Relaxed point defects in CdSe (F-43m)

Each is one defect in a periodic cell, named by the atoms that it adds and removes. Nearby atoms may have rearranged, and its site needn't be the most stable one. Unless it was free, the lattice is the bulk crystal's, which may come from another functional.

One interstitial Pd atom (Cd27PdSe27, charge +2), relaxed in r2SCAN:
55
Lattice="9.2015 0 -9.2015 0 9.2015 -9.2015 9.2015 9.2015 0" pbc="T T T"
Cd 9.198 9.202 -18.376
Se 10.755 10.707 -16.86
Se 13.841 13.719 -16.92
Se 16.88 16.799 -16.866
Cd 12.265 9.181 -15.308
Cd 15.33 12.247 -15.307
Se 10.741 7.635 -13.788
Se 7.702 10.741 -13.778
Se 13.809 10.696 -13.789
Se 16.943 13.716 -13.822
Se 10.708 13.831 -13.772
Se 13.82 16.832 -13.78
Pd 12.794 14.749 -12.768
Cd 6.382 6.149 -12.331
Cd 9.211 9.159 -12.271
Cd 3.067 9.212 -12.24
Cd 12.251 12.087 -12.2
Se 10.755 4.568 -10.736
Se 13.803 7.635 -10.727
Se 7.689 7.664 -10.681
Se 4.629 10.7 -10.741
Se 10.699 10.676 -10.679
Se 16.881 10.701 -10.741
Se 7.681 13.765 -10.736
Se 13.805 13.835 -10.675
Se 10.727 16.877 -10.71
Cd 6.253 3.036 -9.167
Cd 9.245 6.101 -9.213
Cd 6.132 9.215 -9.165
Cd 12.292 9.159 -9.19
Cd 3.067 12.221 -9.237
Cd 9.181 12.273 -9.16
Cd 3.038 6.194 -9.122
Se 10.713 7.661 -7.66
Se 13.803 10.737 -7.685
Se 10.756 13.767 -7.666
Se 7.676 4.628 -7.648
Se 4.615 7.673 -7.638
Se 7.674 10.715 -7.645
Cd 6.295 0.113 -6.268
Cd 12.372 6.161 -6.344
Cd 9.197 3.043 -6.213
Cd 3.084 3.074 -6.107
Cd 0.048 6.11 -6.127
Cd 6.122 6.147 -6.103
Cd 9.194 9.21 -6.102
Se 4.61 4.587 -4.594
Se 7.66 7.667 -4.597
Se 10.771 10.699 -4.608
Cd 6.12 3.076 -3.061
Cd 3.078 6.118 -3.062
Cd 0.063 3.015 -3.047
Cd 9.143 6.188 -3.014
Cd 6.13 9.174 -3.048
Cd 6.141 6.111 -0.03

One interstitial Pd atom (Cd27PdSe27, charge +4), relaxed in r2SCAN:
55
Lattice="9.2015 0 -9.2015 0 9.2015 -9.2015 9.2015 9.2015 0" pbc="T T T"
Se 13.814 13.777 -16.882
Se 16.857 16.858 -16.867
Se 10.767 10.762 -16.839
Cd 9.203 6.155 -15.307
Cd 12.252 9.184 -15.303
Cd 15.322 12.267 -15.335
Se 10.725 7.656 -13.791
Se 13.805 10.711 -13.814
Se 7.69 10.767 -13.761
Se 16.865 13.778 -13.819
Se 13.799 16.816 -13.819
Se 10.787 13.872 -13.728
Cd 12.257 6.143 -12.265
Cd 9.211 9.185 -12.265
Cd 15.294 9.179 -12.264
Cd 12.24 12.123 -12.274
Cd 6.304 6.152 -12.248
Pd 12.341 15.564 -12.201
Se 16.835 10.755 -10.777
Se 13.705 13.86 -10.796
Se 10.735 4.589 -10.742
Se 7.68 7.687 -10.693
Se 13.781 7.657 -10.735
Se 4.609 10.719 -10.706
Se 10.698 10.712 -10.708
Se 7.627 13.768 -10.697
Se 10.721 16.78 -10.72
Cd 12.269 3.095 -9.226
Cd 9.217 6.118 -9.222
Cd 15.302 6.155 -9.214
Cd 6.146 9.22 -9.169
Cd 12.253 9.183 -9.221
Cd 9.175 12.261 -9.186
Cd 9.075 0.186 -9.065
Cd 6.178 3.055 -9.139
Cd 3.063 6.142 -8.976
Se 7.663 4.621 -7.66
Se 10.689 7.683 -7.687
Se 13.751 10.75 -7.683
Se 4.627 7.687 -7.627
Se 7.655 10.736 -7.648
Se 10.69 13.763 -7.631
Cd 12.25 6.146 -6.302
Cd 6.249 0.173 -6.23
Cd 3.053 3.083 -6.087
Cd 9.191 3.098 -6.141
Cd 6.108 6.117 -6.101
Cd 9.171 9.21 -6.14
Se 4.58 4.59 -4.584
Se 7.632 7.679 -4.617
Se 10.708 10.71 -4.603
Cd 0.022 3.097 -3.073
Cd 6.094 3.085 -3.056
Cd 9.01 6.134 -3.06
Cd 3.056 0.129 -3.039

One interstitial Pd atom (Cd27PdSe27), relaxed in r2SCAN:
55
Lattice="9.2015 0 -9.2015 0 9.2015 -9.2015 9.2015 9.2015 0" pbc="T T T"
Se 10.755 10.71 -16.886
Se 13.808 13.792 -16.906
Se 16.893 16.833 -16.895
Cd 15.296 12.312 -15.296
Se 10.739 7.659 -13.802
Se 7.674 10.719 -13.799
Se 13.808 10.695 -13.804
Se 10.652 13.765 -13.838
Se 16.903 13.792 -13.81
Se 13.834 16.962 -13.839
Pd 12.779 14.824 -12.77
Cd 6.217 6.152 -12.273
Cd 9.211 9.2 -12.269
Cd 12.272 12.193 -12.254
Se 16.887 10.707 -10.758
Se 10.735 4.594 -10.737
Se 7.677 7.682 -10.718
Se 13.801 7.657 -10.74
Se 4.608 10.725 -10.74
Se 10.719 10.722 -10.717
Se 7.674 13.784 -10.745
Se 10.734 16.862 -10.734
Se 13.844 13.772 -10.641
Cd 6.199 3.005 -9.172
Cd 3.075 6.137 -9.198
Cd 9.205 6.135 -9.205
Cd 0.015 9.197 -9.213
Cd 6.138 9.224 -9.182
Cd 12.27 9.196 -9.207
Cd 9.186 12.274 -9.181
Se 7.671 4.597 -7.672
Se 4.61 7.659 -7.669
Se 10.716 7.678 -7.677
Se 13.797 10.717 -7.674
Se 10.745 13.785 -7.671
Se 7.643 10.756 -7.642
Cd 6.21 0.029 -6.207
Cd 9.175 3.012 -6.194
Cd 12.273 6.147 -6.213
Cd 3.077 3.069 -6.131
Cd 0.027 6.128 -6.141
Cd 6.137 6.136 -6.133
Cd 3.077 9.186 -6.139
Cd 9.186 9.224 -6.135
Se 4.605 4.592 -4.602
Se 7.674 7.656 -4.61
Se 10.739 10.727 -4.609
Cd 3.068 0.006 -3.067
Cd 0.02 3.064 -3.074
Cd 6.136 3.066 -3.07
Cd 3.069 6.133 -3.068
Cd 9.206 6.133 -3.073
Cd 6.144 9.18 -3.076
Cd 3.075 3.062 -0.02
Cd 6.144 6.126 -0.027

One interstitial Pd atom (Cd27PdSe27, charge +1, atomic moments summing to 0.8 μB), relaxed in r2SCAN:
55
Lattice="9.2015 0 -9.2015 0 9.2015 -9.2015 9.2015 9.2015 0" pbc="T T T"
Cd 9.203 9.199 -18.379
Se 10.757 10.708 -16.864
Se 13.838 13.739 -16.91
Se 16.889 16.808 -16.873
Cd 15.326 12.253 -15.305
Se 10.741 7.638 -13.788
Se 7.7 10.733 -13.783
Se 13.809 10.69 -13.79
Se 16.93 13.736 -13.818
Se 10.697 13.806 -13.791
Se 13.838 16.894 -13.804
Pd 12.789 14.787 -12.766
Cd 6.331 6.149 -12.315
Cd 9.213 9.169 -12.265
Cd 6.13 12.268 -12.261
Cd 3.068 9.204 -12.242
Cd 12.258 12.113 -12.216
Se 10.753 4.57 -10.734
Se 13.806 7.637 -10.725
Se 7.69 7.663 -10.692
Se 4.626 10.704 -10.737
Se 10.708 10.685 -10.687
Se 16.885 10.703 -10.741
Se 7.682 13.766 -10.734
Se 13.819 13.806 -10.667
Se 10.731 16.87 -10.711
Cd 6.237 3.029 -9.164
Cd 9.238 6.108 -9.209
Cd 6.136 9.208 -9.169
Cd 12.291 9.171 -9.19
Cd 3.076 12.23 -9.226
Cd 9.187 12.266 -9.164
Cd 6.149 15.311 -9.226
Cd 3.051 6.168 -9.144
Se 7.678 4.619 -7.652
Se 10.72 7.663 -7.665
Se 13.81 10.73 -7.678
Se 10.755 13.768 -7.664
Se 4.611 7.664 -7.645
Se 7.669 10.717 -7.642
Cd 12.352 6.161 -6.3
Cd 6.269 0.079 -6.238
Cd 9.192 3.034 -6.2
Cd 3.085 3.067 -6.113
Cd 0.043 6.11 -6.131
Cd 6.128 6.143 -6.107
Cd 3.065 9.178 -6.113
Cd 9.198 9.206 -6.107
Se 4.613 4.584 -4.593
Se 7.668 7.659 -4.592
Se 10.765 10.704 -4.604
Cd 0.049 3.026 -3.054
Cd 3.08 6.118 -3.061
Cd 9.166 6.163 -3.026
Cd 6.136 9.174 -3.049

One interstitial Pd atom (Cd27PdSe27, charge +3, atomic moments summing to 0.8 μB), loosely relaxed in r2SCAN:
55
Lattice="9.2015 0 -9.2015 0 9.2015 -9.2015 9.2015 9.2015 0" pbc="T T T"
Se 13.805 13.782 -16.876
Se 16.855 16.828 -16.867
Se 10.749 10.748 -16.836
Cd 9.208 6.13 -15.308
Cd 12.246 9.177 -15.315
Cd 15.312 12.265 -15.335
Se 10.718 7.648 -13.792
Se 13.806 10.692 -13.82
Se 7.679 10.752 -13.767
Se 10.772 13.833 -13.752
Se 16.853 13.775 -13.815
Se 13.767 16.856 -13.825
Cd 9.199 3.097 -12.254
Cd 12.252 6.14 -12.258
Cd 6.262 6.162 -12.272
Cd 9.192 9.177 -12.267
Cd 15.307 9.179 -12.26
Cd 12.221 12.117 -12.294
Pd 12.479 15.617 -12.042
Se 16.838 10.737 -10.753
Se 13.736 13.778 -10.79
Se 10.719 4.599 -10.73
Se 7.656 7.679 -10.7
Se 13.78 7.655 -10.733
Se 10.69 10.696 -10.712
Se 4.621 10.762 -10.696
Se 7.651 13.787 -10.715
Se 10.699 16.863 -10.748
Cd 12.244 3.099 -9.201
Cd 9.193 6.133 -9.206
Cd 15.298 6.133 -9.224
Cd 6.134 9.224 -9.173
Cd 12.245 9.177 -9.211
Cd 9.175 12.264 -9.197
Cd 9.107 0.127 -9.084
Cd 6.187 3.049 -9.119
Cd 3.055 6.155 -9.06
Se 4.611 7.676 -7.65
Se 10.69 7.674 -7.674
Se 7.654 10.741 -7.654
Se 13.751 10.737 -7.679
Se 10.703 13.779 -7.664
Se 7.667 4.613 -7.642
Cd 12.238 6.129 -6.25
Cd 6.25 0.149 -6.234
Cd 3.054 3.101 -6.109
Cd 9.207 3.101 -6.111
Cd 6.107 6.135 -6.111
Cd 9.169 9.213 -6.138
Se 4.58 4.6 -4.589
Se 7.639 7.674 -4.615
Se 10.696 10.743 -4.615
Cd 3.076 0.189 -3.053
Cd 6.118 3.105 -3.066
Cd 9.083 6.13 -3.083
